Relaxed point defects in SiMg30Te32 (Cm)

Each is one defect in a periodic cell, named by the atoms that it adds and removes. Nearby atoms may have rearranged, and its site needn't be the most stable one. Unless it was free, the lattice is the bulk crystal's, which may come from another functional.

One interstitial Ag atom (AgMg30SiTe32, net moment 1 μB), relaxed in r2SCAN+rVV10 with the lattice free:
64
Lattice="0.0081 0 12.8571 -9.0932 -9.1077 -0.0153 0.0081 -18.2155 12.8572" pbc="T T T"
Mg -6.744 -6.843 3.137
Te -6.817 -9.108 4.751
Te -2.262 -4.54 4.759
Mg -9.081 -9.108 6.355
Mg -4.545 -9.108 6.375
Mg -4.55 -4.57 6.371
Mg 0.004 -4.559 6.374
Te -9.085 -11.382 7.958
Te -4.572 -11.373 8.005
Te -4.572 -6.842 8.005
Te 0 -6.828 7.978
Mg -6.823 -15.946 9.573
Mg -6.854 -11.387 9.616
Mg -2.273 -11.345 9.603
Mg -2.273 -6.871 9.603
Mg -2.255 -2.316 9.568
Te -6.801 -18.215 11.19
Te -6.799 -13.673 11.187
Te -2.273 -13.657 11.186
Te -2.295 -9.108 11.192
Te -2.273 -4.559 11.186
Te -6.922 -9.108 11.296
Mg -4.551 -18.215 12.819
Mg -4.534 -13.638 12.822
Mg 0.006 -13.634 12.766
Ag -4.541 -9.108 12.839
Mg -0.04 -9.108 12.778
Mg -4.534 -4.577 12.822
Mg 0.006 -4.582 12.766
Te -9.06 -25.1 14.336
Te -9.06 -11.331 14.336
Te -9.083 -20.499 14.395
Te -4.53 -20.487 14.397
Te -9.083 -15.932 14.395
Te -4.53 -15.943 14.397
Te -4.523 -11.404 14.403
Te -4.523 -6.811 14.403
Mg -6.812 -20.495 16.004
Mg -2.275 -20.481 16.008
Mg -6.812 -15.936 16.004
Mg -2.275 -15.95 16.008
Mg -6.736 -11.373 15.994
Mg -2.29 -11.386 16.002
Mg -2.29 -6.829 16.002
Te -6.817 -22.778 17.604
Te -6.808 -18.215 17.609
Te -2.25 -18.215 17.615
Te -6.817 -13.653 17.604
Te -2.254 -13.676 17.617
Te -2.266 -9.108 17.622
Mg -4.537 -18.215 19.217
Mg 0.012 -13.656 19.231
Mg -4.542 -13.646 19.228
Mg 0.003 -9.108 19.232
Te -9.077 -25.049 20.815
Te -4.528 -20.488 20.832
Te -4.528 -15.943 20.832
Te 0.009 -11.388 20.835
Mg -6.815 -20.485 22.43
Mg -2.247 -15.899 22.425
Mg -6.846 -25.044 22.473
Te -6.791 -22.758 24.044
Te -2.209 -18.215 24.063
Si 0.012 -18.215 25.637
